Relaxed structures from a DFT study of these cases:
- the reaction [C5H7O2]* + Mo(CO)6 → [C5H7O2]Mo(CO)5* + CO at a full inhibitor layer of acetylacetone (enol) (bound by Hacac + NH2* → C5H7O2* + NH3; 3.4 per nm²), less one molecule per cell, on amorphous Si3N4 with 4.3 NH2 and 4.3 NH per nm²
- the reaction Mo(CO)6 → MoC6O6(NH2)* (in which the surface's Si-N bond parts, with what it took from the surface in brackets) at a full inhibitor layer of acetylacetone (enol) (bound by Hacac + NH2* → C5H7O2* + NH3; 3.4 per nm²), less one molecule per cell, on amorphous Si3N4 with 4.3 NH2 and 4.3 NH per nm²
- Mo(CO)6 adsorbed on a full inhibitor layer of acetylacetone (enol) (bound by Hacac + NH2* → C5H7O2* + NH3; 3.4 per nm²), less one molecule per cell, on amorphous Si3N4 with 4.3 NH2 and 4.3 NH per nm²
- the reaction Mo(CO)6 → Mo(CO)5* + CO at a full inhibitor layer of acetylacetone (enol) (bound by Hacac + NH2* → C5H7O2* + NH3; 3.4 per nm²), less one molecule per cell, on amorphous Si3N4 with 4.3 NH2 and 4.3 NH per nm²
- the reaction [C5H7O2]* + Mo(CO)6 → [C5H7O2]Mo(CO)5* + CO at a full inhibitor layer of acetylacetone (enol) (bound by Hacac + NH2* → C5H7O2* + NH3; 3.4 per nm²) on amorphous Si3N4 with 4.3 NH2 and 4.3 NH per nm²
- Mo(CO)6 adsorbed on a full inhibitor layer of acetylacetone (enol) (bound by Hacac + NH2* → C5H7O2* + NH3; 3.4 per nm²) on amorphous Si3N4 with 4.3 NH2 and 4.3 NH per nm²
- the reaction Mo(CO)6 → MoC6O6(NH2)* (in which the surface's Si-N bond parts, with what it took from the surface in brackets) at a full inhibitor layer of acetylacetone (enol) (bound by Hacac + NH2* → C5H7O2* + NH3; 3.4 per nm²) on amorphous Si3N4 with 4.3 NH2 and 4.3 NH per nm²
- the reaction Mo(CO)6 → Mo(CO)5* + CO at a full inhibitor layer of acetylacetone (enol) (bound by Hacac + NH2* → C5H7O2* + NH3; 3.4 per nm²) on amorphous Si3N4 with 4.3 NH2 and 4.3 NH per nm²

They can include metastable forms and reference structures, such as a clean host or a free molecule. Learned potentials proposed many of the starting structures, and made any amorphous part.

A slab (C26H48MoN42O14Si31), relaxed in r2SCAN+rVV10 with the first 39 atoms held:
162
Lattice="10.7284 0 0 0.5929 10.8538 0 0 0 32.5" pbc="T T F"
H 2.188 4.547 6
H 5.754 2.33 6.18
H 10.494 4.261 6.169
H 3.997 7.335 6.398
H 6.981 8.052 6.418
H 3.483 2.948 6.589
H 6.258 10.457 6.727
H 5.228 4.859 6.786
Si 1.007 4.577 6.898
H 1.956 8.568 7.009
H 10.335 1.802 7.179
N 3.734 6.919 7.282
Si 5.192 1.868 7.478
N 3.711 2.662 7.536
N 8.811 6.255 7.483
H 2.967 10.382 7.474
N 5.474 0.144 7.553
H 8.732 0.884 7.606
H 11.187 8.916 7.608
N 0.959 6.191 7.706
Si 7.428 7.49 7.714
N 8.138 0.096 7.828
Si 4.791 5.75 7.882
Si 2.231 7.385 7.867
N 10.335 8.554 8.019
N 1.193 3.546 8.275
Si 10.277 6.88 8.401
N 3.258 10.443 8.433
Si 10.619 2.415 8.501
N 6.178 6.616 8.522
Si 6.697 0.455 8.707
N 6.376 2.136 8.839
Si 2.889 3.427 8.774
Si 9.291 9.658 8.783
Si 8.696 4.95 8.914
N 7.897 8.588 8.904
N 9.094 3.269 8.985
N 3.942 4.813 9.137
N 2.371 7.853 9.543
Si 2.264 0.798 9.611
N 0.543 1.133 9.553
Si 3.488 9.264 9.635
Si 7.497 3.026 9.837
N 9.793 5.967 9.788
N 7.275 4.738 9.897
N 3.071 2.272 10.002
N 4.987 8.639 10.017
Si 6.646 8.919 10.044
Si 6.427 6.2 10.215
N 7.116 10.531 10.349
N 9.661 10.511 10.317
Si 3.929 5.102 10.823
N 3.43 10.571 10.8
Si 10.546 0.251 10.896
Si 1.962 7.079 11.11
N 7.056 7.583 11.085
N 5.015 6.293 11.244
N 2.311 5.346 11.32
N 7.779 2.434 11.448
Si 10.022 5.756 11.453
Si 8.442 10.344 11.516
Si 3.667 2.454 11.616
N 4.657 3.796 11.596
Si 4.702 7.955 11.633
N 0.979 9.678 11.638
N 11.103 7.058 11.744
N 10.51 4.111 11.785
N 3.039 7.992 12.143
N 4.756 1.272 12.197
Si 4.395 10.704 12.249
N 10.511 1.357 12.253
Si 9.439 2.758 12.286
Si 1.417 4.23 12.337
Si 10.651 8.569 12.443
N 8.965 8.863 12.378
Si 6.457 1.725 12.519
H 5.085 4.066 12.471
N 8.726 6.036 12.543
Si 7.924 7.518 12.523
N 2.227 2.711 12.59
N 5.301 9.287 12.588
N 7.422 0.394 12.919
Si 2.159 9.348 12.88
Si 1.287 1.372 13.206
H 8.533 5.298 13.214
N 2.96 10.832 13.304
H 5.319 9.089 13.59
O 6.215 2.851 13.727
H 7.743 10.661 13.699
H 3.687 5.952 13.765
N 9.056 3.185 13.883
O 1.181 4.865 13.885
O 6.957 7.583 13.895
N 0.875 8.78 13.893
H 3.758 4.228 14.204
H 9.746 3.713 14.415
H 6.262 5.22 14.4
H 8.675 2.465 14.482
C 3.465 5.224 14.549
H 0.995 8.097 14.63
O 0.799 1.625 14.773
H 9.518 0.089 14.887
C 2.015 5.21 14.86
C 6.382 3.174 15
O 4.317 8.128 14.953
H 9.213 8.585 15.021
O 5.677 0.245 15.117
H 3.473 1.71 15.146
H 9.218 6.827 15.124
C 6.642 4.622 15.228
C 7.287 7.725 15.185
H 7.721 4.784 15.308
H 4.044 5.478 15.431
C 8.735 7.729 15.506
C 1.518 1.246 15.859
C 9.348 0.182 15.962
C 2.837 1.914 16.011
O 10.011 4.885 16.02
C 4.915 8.048 16.026
C 6.017 0.914 16.094
C 6.334 2.319 16.057
H 2.69 2.995 16.08
C 1.566 5.526 16.106
H 9.234 1.246 16.18
H 6.19 4.964 16.157
C 6.345 7.862 16.158
H 9.041 10.493 16.241
C 10.947 5.416 16.619
H 8.917 7.81 16.575
C 1.054 0.336 16.742
C 11.107 10.473 16.731
H 2.32 5.869 16.802
H 3.347 1.572 16.909
H 6.522 2.785 17.015
H 3.101 8.389 17.125
H 6.738 7.896 17.165
C 4.146 8.157 17.323
O 10.977 9.452 17.404
H 6.69 10.069 17.402
H 1.721 0.054 17.548
C 6.069 0.298 17.476
H 4.215 7.216 17.878
H 5.175 0.592 18.035
H 6.934 0.656 18.038
C 10.738 6.009 17.992
H 10.951 7.083 17.972
H 4.581 8.928 17.965
O 4.401 4.426 18.101
O 8.967 3.004 18.331
H 9.711 5.847 18.311
H 0.696 5.556 18.713
C 5.271 4.38 18.842
C 8.168 3.511 18.966
O 7.555 7.335 19.47
C 7.289 6.256 19.73
Mo 6.766 4.335 20.244
C 6.199 2.429 20.759
O 5.871 1.373 21.042
C 5.436 5.085 21.611
C 8.214 4.334 21.705
O 4.703 5.495 22.383
O 9.01 4.34 22.521

A slab (C26H48MoN42O14Si31), relaxed in r2SCAN+rVV10 with the first 39 atoms held:
162
Lattice="10.7284 0 0 0.5929 10.8538 0 0 0 32.5" pbc="T T F"
H 2.188 4.547 6
H 5.754 2.33 6.18
H 10.494 4.261 6.169
H 3.997 7.335 6.398
H 6.981 8.052 6.418
H 3.483 2.948 6.589
H 6.258 10.457 6.727
H 5.228 4.859 6.786
Si 1.007 4.577 6.898
H 1.956 8.568 7.009
H 10.335 1.802 7.179
N 3.734 6.919 7.282
Si 5.192 1.868 7.478
N 3.711 2.662 7.536
N 8.811 6.255 7.483
H 2.967 10.382 7.474
N 5.474 0.144 7.553
H 8.732 0.884 7.606
H 11.187 8.916 7.608
N 0.959 6.191 7.706
Si 7.428 7.49 7.714
N 8.138 0.096 7.828
Si 4.791 5.75 7.882
Si 2.231 7.385 7.867
N 10.335 8.554 8.019
N 1.193 3.546 8.275
Si 10.277 6.88 8.401
N 3.258 10.443 8.433
Si 10.619 2.415 8.501
N 6.178 6.616 8.522
Si 6.697 0.455 8.707
N 6.376 2.136 8.839
Si 2.889 3.427 8.774
Si 9.291 9.658 8.783
Si 8.696 4.95 8.914
N 7.897 8.588 8.904
N 9.094 3.269 8.985
N 3.942 4.813 9.137
N 2.371 7.853 9.543
Si 2.265 0.798 9.611
N 0.545 1.133 9.551
Si 3.489 9.264 9.636
Si 7.495 3.026 9.838
N 9.794 5.967 9.787
N 7.275 4.738 9.897
N 3.071 2.273 10.003
N 4.987 8.639 10.017
Si 6.646 8.919 10.043
Si 6.427 6.2 10.215
N 7.116 10.531 10.348
N 9.661 10.512 10.315
Si 3.931 5.101 10.824
N 3.432 10.571 10.802
Si 10.545 0.252 10.893
Si 1.965 7.078 11.11
N 7.054 7.584 11.087
N 5.015 6.293 11.244
N 2.313 5.345 11.322
N 7.775 2.435 11.45
Si 10.024 5.755 11.451
Si 8.442 10.344 11.514
Si 3.669 2.454 11.616
N 4.658 3.796 11.599
Si 4.705 7.956 11.633
N 0.98 9.679 11.636
N 11.105 7.056 11.743
N 10.512 4.11 11.779
N 3.04 7.991 12.143
N 4.757 1.272 12.197
N 10.51 1.359 12.249
Si 9.436 2.761 12.281
Si 1.416 4.229 12.336
Si 4.397 10.703 12.252
Si 10.652 8.568 12.439
N 8.968 8.862 12.374
Si 6.456 1.723 12.527
H 5.088 4.066 12.473
N 8.727 6.033 12.538
Si 7.927 7.517 12.522
N 2.229 2.711 12.591
N 5.3 9.284 12.593
N 7.426 0.393 12.917
Si 2.16 9.348 12.876
Si 1.286 1.373 13.2
H 8.529 5.291 13.204
N 2.959 10.833 13.304
H 5.317 9.086 13.596
O 6.218 2.846 13.742
H 7.747 10.658 13.696
H 3.66 5.968 13.764
N 9.049 3.2 13.873
O 1.173 4.856 13.888
O 6.97 7.584 13.899
N 0.879 8.775 13.889
H 3.76 4.247 14.208
H 9.748 3.706 14.414
H 6.252 5.207 14.448
H 8.643 2.491 14.466
C 3.453 5.239 14.551
H 1.003 8.081 14.616
H 9.541 0.105 14.771
O 0.787 1.626 14.764
C 2.003 5.2 14.867
C 6.375 3.154 15.022
O 4.356 8.15 14.996
H 9.271 8.525 15.004
O 5.641 0.259 15.055
H 9.23 6.767 15.101
H 3.446 1.656 15.198
C 7.322 7.714 15.187
C 6.634 4.6 15.268
H 7.714 4.761 15.342
H 4.031 5.506 15.429
C 8.775 7.681 15.49
C 9.3 0.194 15.831
C 1.471 1.225 15.861
H 9.165 1.256 16.047
C 2.795 1.871 16.049
O 10.018 4.785 16.047
H 8.975 10.505 16.049
C 5.936 0.897 16.069
C 6.306 2.289 16.074
H 2.66 2.955 16.105
C 1.552 5.491 16.119
C 4.963 8.01 16.058
H 6.191 4.928 16.206
C 6.397 7.858 16.174
C 10.939 5.343 16.642
H 8.965 7.754 16.557
C 0.967 0.317 16.726
C 10.998 10.502 16.688
H 2.301 5.847 16.814
H 3.279 1.527 16.961
H 6.486 2.742 17.04
H 6.801 7.87 17.178
H 3.166 8.301 17.199
C 5.869 0.22 17.422
C 4.192 7.975 17.359
O 10.79 9.535 17.427
H 1.606 0.021 17.549
H 7.217 10.286 17.464
H 5.491 10.587 17.521
H 4.189 6.951 17.749
C 10.719 5.925 18.018
H 10.889 7.007 17.99
H 4.667 8.586 18.129
H 6.024 0.908 18.253
H 9.705 5.719 18.353
H 0.708 5.508 18.73
O 9.069 1.671 18.751
O 8.34 8.211 19.135
C 9.194 0.853 19.537
C 8.941 8.944 19.775
O 2.054 9.239 19.873
C 1.033 9.604 20.226
Mo 9.953 10.256 20.985
C 7.576 0.025 21.769
O 6.579 0.376 22.204
C 10.368 0.723 22.19
C 10.071 8.819 22.444
O 0.196 1.459 22.862
O 10.13 8.016 23.254

A slab (C26H48MoN42O14Si31), relaxed in r2SCAN+rVV10 with the first 39 atoms held:
162
Lattice="10.7284 0 0 0.5929 10.8538 0 0 0 32.5" pbc="T T F"
H 2.188 4.547 6
H 5.754 2.33 6.18
H 10.494 4.261 6.169
H 3.997 7.335 6.398
H 6.981 8.052 6.418
H 3.483 2.948 6.589
H 6.258 10.457 6.727
H 5.228 4.859 6.786
Si 1.007 4.577 6.898
H 1.956 8.568 7.009
H 10.335 1.802 7.179
N 3.734 6.919 7.282
Si 5.192 1.868 7.478
N 3.711 2.662 7.536
N 8.811 6.255 7.483
H 2.967 10.382 7.474
N 5.474 0.144 7.553
H 8.732 0.884 7.606
H 11.187 8.916 7.608
N 0.959 6.191 7.706
Si 7.428 7.49 7.714
N 8.138 0.096 7.828
Si 4.791 5.75 7.882
Si 2.231 7.385 7.867
N 10.335 8.554 8.019
N 1.193 3.546 8.275
Si 10.277 6.88 8.401
N 3.258 10.443 8.433
Si 10.619 2.415 8.501
N 6.178 6.616 8.522
Si 6.697 0.455 8.707
N 6.376 2.136 8.839
Si 2.889 3.427 8.774
Si 9.291 9.658 8.783
Si 8.696 4.95 8.914
N 7.897 8.588 8.904
N 9.094 3.269 8.985
N 3.942 4.813 9.137
N 2.371 7.853 9.543
Si 2.265 0.799 9.611
N 0.545 1.134 9.552
Si 3.489 9.264 9.635
Si 7.496 3.026 9.839
N 9.793 5.967 9.788
N 7.276 4.738 9.897
N 3.072 2.272 10.002
N 4.987 8.638 10.016
Si 6.646 8.919 10.043
Si 6.427 6.2 10.215
N 7.115 10.531 10.348
N 9.66 10.514 10.316
Si 3.93 5.101 10.824
N 3.433 10.572 10.799
Si 10.546 0.252 10.894
Si 1.963 7.078 11.11
N 7.055 7.583 11.086
N 5.015 6.293 11.244
N 2.312 5.345 11.322
N 7.777 2.436 11.451
Si 10.022 5.756 11.453
Si 8.441 10.347 11.515
Si 3.669 2.453 11.616
N 4.658 3.796 11.598
Si 4.704 7.955 11.633
N 0.98 9.678 11.633
N 11.104 7.057 11.744
N 10.509 4.111 11.784
N 3.039 7.991 12.142
N 4.757 1.272 12.201
Si 4.397 10.703 12.248
N 10.51 1.357 12.251
Si 9.438 2.759 12.286
Si 1.416 4.229 12.336
Si 10.651 8.57 12.439
N 8.966 8.864 12.373
Si 6.458 1.728 12.529
H 5.087 4.065 12.473
N 8.726 6.037 12.543
Si 7.925 7.52 12.523
N 2.228 2.71 12.587
N 5.3 9.285 12.59
N 7.425 0.395 12.919
Si 2.159 9.348 12.875
Si 1.287 1.372 13.2
H 8.532 5.3 13.214
N 2.96 10.832 13.299
H 5.311 9.083 13.592
O 6.211 2.849 13.74
H 7.749 10.662 13.701
H 3.683 5.941 13.788
N 9.057 3.185 13.883
O 1.178 4.856 13.887
O 6.962 7.589 13.896
N 0.875 8.781 13.889
H 3.755 4.213 14.213
H 9.742 3.716 14.418
H 6.245 5.225 14.396
H 8.667 2.472 14.483
C 3.459 5.206 14.566
H 0.995 8.097 14.625
O 0.813 1.622 14.774
H 9.53 0.135 14.866
C 2.007 5.188 14.87
C 6.396 3.185 15.01
O 4.334 8.125 14.96
H 9.225 8.591 14.996
O 5.708 0.268 15.13
H 3.496 1.653 15.114
H 9.229 6.835 15.118
C 6.636 4.638 15.226
C 7.3 7.734 15.184
H 7.712 4.815 15.302
H 4.034 5.453 15.452
C 8.75 7.742 15.493
C 1.54 1.187 15.832
C 9.355 0.185 15.942
C 2.869 1.831 15.992
O 9.998 4.863 16.016
C 4.929 8.015 16.033
C 6.04 0.936 16.111
C 6.369 2.339 16.074
H 2.735 2.912 16.096
C 1.552 5.499 16.116
H 9.251 1.243 16.201
H 6.185 4.974 16.158
C 6.363 7.862 16.163
H 9.04 10.497 16.195
C 10.926 5.406 16.616
H 8.938 7.835 16.559
C 1.075 0.254 16.689
C 11.102 10.441 16.699
H 2.302 5.85 16.812
H 3.388 1.447 16.869
H 6.563 2.811 17.03
H 3.099 8.243 17.132
H 6.759 7.884 17.171
C 4.152 8.047 17.328
O 10.943 9.434 17.389
H 6.429 10.12 17.443
C 6.071 0.325 17.494
H 2.346 10.775 17.464
H 4.263 7.092 17.853
H 10.787 7.126 17.88
H 7.053 0.467 17.952
C 10.698 6.038 17.967
H 4.546 8.814 17.999
H 5.348 0.833 18.138
O 4.205 4.232 18.121
H 9.711 5.775 18.344
O 10.498 2.771 18.518
H 0.738 5.723 18.676
C 3.528 3.752 18.908
C 0.71 2.837 19.157
O 3.811 10.809 19.65
C 2.904 1.03 19.882
Mo 2.368 2.94 20.393
C 1.849 4.83 21.017
O 1.577 5.871 21.397
C 3.991 3.011 21.639
C 1.229 2.166 21.92
O 4.898 3.045 22.332
O 0.603 1.744 22.775

A slab (C20H48N42O8Si31), relaxed in r2SCAN+rVV10 with the first 39 atoms held:
149
Lattice="10.7284 0 0 0.5929 10.8538 0 0 0 27.5" pbc="T T F"
H 2.188 4.547 6
H 5.754 2.33 6.18
H 10.494 4.261 6.169
H 3.997 7.335 6.398
H 6.981 8.052 6.417
H 3.483 2.948 6.589
H 6.258 10.457 6.727
H 5.228 4.859 6.786
Si 1.007 4.577 6.898
H 1.956 8.568 7.009
H 10.335 1.802 7.178
N 3.734 6.919 7.282
Si 5.192 1.868 7.478
N 3.711 2.662 7.536
N 8.811 6.255 7.483
H 2.967 10.382 7.474
N 5.474 0.144 7.553
H 8.732 0.884 7.605
H 11.187 8.916 7.608
N 0.959 6.191 7.706
Si 7.428 7.49 7.714
N 8.138 0.096 7.828
Si 4.791 5.75 7.882
Si 2.231 7.385 7.867
N 10.335 8.554 8.019
N 1.193 3.546 8.275
Si 10.277 6.88 8.401
N 3.258 10.443 8.433
Si 10.619 2.415 8.501
N 6.178 6.616 8.522
Si 6.697 0.455 8.707
N 6.376 2.136 8.839
Si 2.889 3.427 8.774
Si 9.291 9.658 8.783
Si 8.696 4.95 8.914
N 7.897 8.588 8.904
N 9.094 3.269 8.985
N 3.942 4.813 9.137
N 2.371 7.853 9.543
Si 2.264 0.798 9.612
N 0.544 1.132 9.551
Si 3.49 9.264 9.635
Si 7.495 3.025 9.836
N 9.793 5.968 9.785
N 7.277 4.738 9.899
N 3.068 2.273 10.005
N 4.989 8.639 10.015
Si 6.648 8.922 10.044
Si 6.429 6.2 10.215
N 7.118 10.532 10.349
N 9.663 10.509 10.316
Si 3.932 5.099 10.825
N 3.43 10.57 10.803
Si 10.545 0.254 10.895
Si 1.968 7.076 11.109
N 7.051 7.587 11.092
N 5.017 6.291 11.244
N 2.316 5.344 11.328
N 7.774 2.425 11.442
Si 10.027 5.754 11.447
Si 8.445 10.346 11.518
Si 3.669 2.453 11.619
N 4.66 3.793 11.594
Si 4.712 7.954 11.631
N 0.98 9.683 11.643
N 11.109 7.056 11.739
N 10.516 4.107 11.767
N 3.045 7.99 12.14
N 4.756 1.269 12.196
N 10.51 1.361 12.249
Si 9.433 2.76 12.272
Si 1.414 4.228 12.337
Si 4.398 10.702 12.251
Si 10.656 8.566 12.438
N 8.974 8.863 12.376
Si 6.455 1.722 12.526
H 5.11 4.057 12.459
N 8.732 6.034 12.535
Si 7.936 7.518 12.522
N 2.232 2.713 12.599
N 5.304 9.286 12.588
N 7.424 0.393 12.921
Si 2.164 9.345 12.874
Si 1.288 1.371 13.204
H 8.523 5.275 13.181
N 2.96 10.83 13.31
H 5.338 9.085 13.589
O 6.21 2.854 13.724
H 7.763 10.666 13.711
N 9.028 3.256 13.839
O 1.149 4.85 13.892
H 3.534 6.132 13.867
O 7 7.599 13.914
N 0.89 8.753 13.891
H 3.782 4.391 14.102
H 9.73 3.762 14.374
H 6.17 5.239 14.389
H 8.545 2.631 14.467
C 3.405 5.305 14.571
H 1.031 8.016 14.57
O 0.736 1.639 14.738
C 1.97 5.123 14.903
C 6.346 3.198 15.003
H 9.277 6.775 15.031
O 4.411 8.145 14.975
O 5.688 0.274 15.126
H 9.305 8.54 15.12
H 9.066 0.914 15.169
C 6.589 4.653 15.206
H 7.667 4.832 15.242
C 7.357 7.707 15.198
H 3.072 2.765 15.376
H 3.308 1.033 15.505
H 3.989 5.514 15.461
C 8.811 7.642 15.505
H 10.634 10.404 15.602
C 1.335 1.65 15.944
C 9.328 0.27 16.009
C 2.802 1.888 15.964
O 9.94 4.761 15.994
C 5.977 0.952 16.115
C 6.294 2.362 16.071
C 5.013 8.105 16.05
H 6.172 4.993 16.152
C 1.531 5.214 16.19
C 6.434 7.883 16.185
H 9.025 10.617 16.366
H 8.982 7.586 16.578
C 10.927 4.961 16.699
H 2.297 5.422 16.927
H 3.165 2.016 16.983
H 6.475 2.837 17.027
C 9.929 1.057 17.146
C 0.599 1.466 17.062
H 6.836 7.904 17.189
H 3.3 7.753 17.269
C 4.223 8.332 17.32
H 3.931 9.386 17.352
C 5.984 0.364 17.503
H 6.376 10.153 17.465
H 6.949 0.558 17.982
H 1.083 1.641 18.016
H 5.222 0.86 18.113
O 9.284 1.272 18.169
C 10.792 4.956 18.203
H 4.771 8.091 18.23
H 9.771 4.704 18.482
H 0.744 4.222 18.64
H 0.337 5.933 18.611

A slab (C26H48MoN42O14Si31), relaxed in r2SCAN+rVV10 with the first 39 atoms held:
162
Lattice="10.7284 0 0 0.5929 10.8538 0 0 0 32.5" pbc="T T F"
H 2.188 4.547 6
H 5.754 2.33 6.18
H 10.494 4.261 6.169
H 3.997 7.335 6.398
H 6.981 8.052 6.418
H 3.483 2.948 6.589
H 6.258 10.457 6.727
H 5.228 4.859 6.786
Si 1.007 4.577 6.898
H 1.956 8.568 7.009
H 10.335 1.802 7.179
N 3.734 6.919 7.282
Si 5.192 1.868 7.478
N 3.711 2.662 7.536
N 8.811 6.255 7.483
H 2.967 10.382 7.474
N 5.474 0.144 7.553
H 8.732 0.884 7.606
H 11.187 8.916 7.608
N 0.959 6.191 7.706
Si 7.428 7.49 7.714
N 8.138 0.096 7.828
Si 4.791 5.75 7.882
Si 2.231 7.385 7.867
N 10.335 8.554 8.019
N 1.193 3.546 8.275
Si 10.277 6.88 8.401
N 3.258 10.443 8.433
Si 10.619 2.415 8.501
N 6.178 6.616 8.522
Si 6.697 0.455 8.707
N 6.376 2.136 8.839
Si 2.889 3.427 8.774
Si 9.291 9.658 8.783
Si 8.696 4.95 8.914
N 7.897 8.588 8.904
N 9.094 3.269 8.985
N 3.942 4.813 9.137
N 2.371 7.853 9.543
N 0.547 1.133 9.547
Si 2.268 0.798 9.612
Si 3.491 9.262 9.635
Si 7.495 3.025 9.834
N 9.794 5.97 9.784
N 7.276 4.738 9.897
N 3.068 2.275 10.007
N 4.989 8.637 10.02
Si 6.648 8.919 10.045
Si 6.428 6.201 10.217
N 7.115 10.531 10.347
N 9.66 10.518 10.311
Si 3.931 5.099 10.826
N 3.439 10.57 10.802
Si 10.546 0.254 10.884
Si 1.97 7.076 11.114
N 7.049 7.586 11.096
N 5.017 6.29 11.246
N 2.318 5.344 11.338
N 7.776 2.423 11.437
Si 10.032 5.756 11.444
Si 8.444 10.348 11.512
Si 3.67 2.452 11.62
N 4.661 3.792 11.594
Si 4.712 7.952 11.636
N 0.986 9.68 11.615
N 11.111 7.057 11.744
N 10.522 4.108 11.758
N 3.045 7.992 12.145
N 4.759 1.269 12.199
N 10.511 1.361 12.242
Si 9.436 2.766 12.257
Si 1.412 4.23 12.35
Si 4.405 10.699 12.252
Si 10.658 8.575 12.429
N 8.977 8.865 12.359
Si 6.458 1.723 12.524
H 5.12 4.059 12.454
N 8.734 6.03 12.525
Si 7.944 7.518 12.521
N 2.233 2.712 12.603
N 5.302 9.28 12.603
N 7.423 0.39 12.917
Si 2.161 9.355 12.86
Si 1.288 1.37 13.188
H 8.525 5.274 13.174
N 2.96 10.835 13.3
H 5.33 9.073 13.606
O 6.236 2.863 13.718
H 7.749 10.654 13.697
N 9.024 3.249 13.824
O 1.136 4.806 13.916
O 7.044 7.605 13.93
N 0.878 8.8 13.877
H 3.455 6.123 13.997
H 3.818 4.39 14.08
H 8.536 2.592 14.411
H 9.725 3.722 14.391
H 6.129 5.269 14.397
C 3.387 5.232 14.629
H 0.998 8.125 14.62
O 0.736 1.599 14.749
H 9.514 0.395 14.922
C 6.276 3.22 14.998
C 1.97 4.936 14.954
H 9.344 6.695 15.04
O 5.665 0.294 15.097
O 4.495 8.172 15.061
H 9.412 8.46 15.09
C 6.556 4.666 15.199
H 7.64 4.811 15.193
C 7.44 7.682 15.208
H 3.072 2.465 15.428
H 3.968 5.401 15.53
C 8.897 7.583 15.495
H 3.333 0.733 15.568
C 9.067 0.503 15.907
C 1.338 1.311 15.905
H 8.684 1.525 15.993
C 2.795 1.581 16.001
H 8.83 10.665 16.035
C 5.904 0.972 16.099
C 6.133 2.398 16.071
O 9.943 4.525 16.088
C 5.124 8.105 16.12
C 1.564 4.821 16.245
H 6.184 5.015 16.16
C 6.546 7.859 16.217
H 9.073 7.548 16.568
C 10.961 4.614 16.775
O 1.23 7.698 16.825
C 10.044 0.285 17.01
C 0.664 0.755 16.954
H 3.103 1.707 17.038
H 6.239 2.886 17.033
H 2.345 4.959 16.984
H 6.967 7.847 17.214
H 3.636 9.064 17.306
C 4.386 8.283 17.425
H 6.68 10.122 17.378
C 5.95 0.342 17.469
H 3.849 7.356 17.651
C 0.942 8.157 17.84
H 1.242 0.596 17.855
H 5.007 0.531 17.99
O 10.211 10.526 18.017
H 6.749 0.767 18.078
C 10.867 4.54 18.279
H 5.039 8.51 18.267
H 9.834 4.394 18.583
H 0.755 3.719 18.656
H 0.529 5.456 18.733
O 8.336 7.434 19.414
C 9.282 8.083 19.426
Mo 11.057 9.1 19.518
C 2.177 9.913 19.787
O 3.246 10.281 19.995
C 0.956 7.658 20.696
C 10.339 10.212 21.1
O 1.336 6.797 21.365
O 9.942 10.819 21.983
O 7.283 5.022 23.477
C 7.105 5.185 24.577
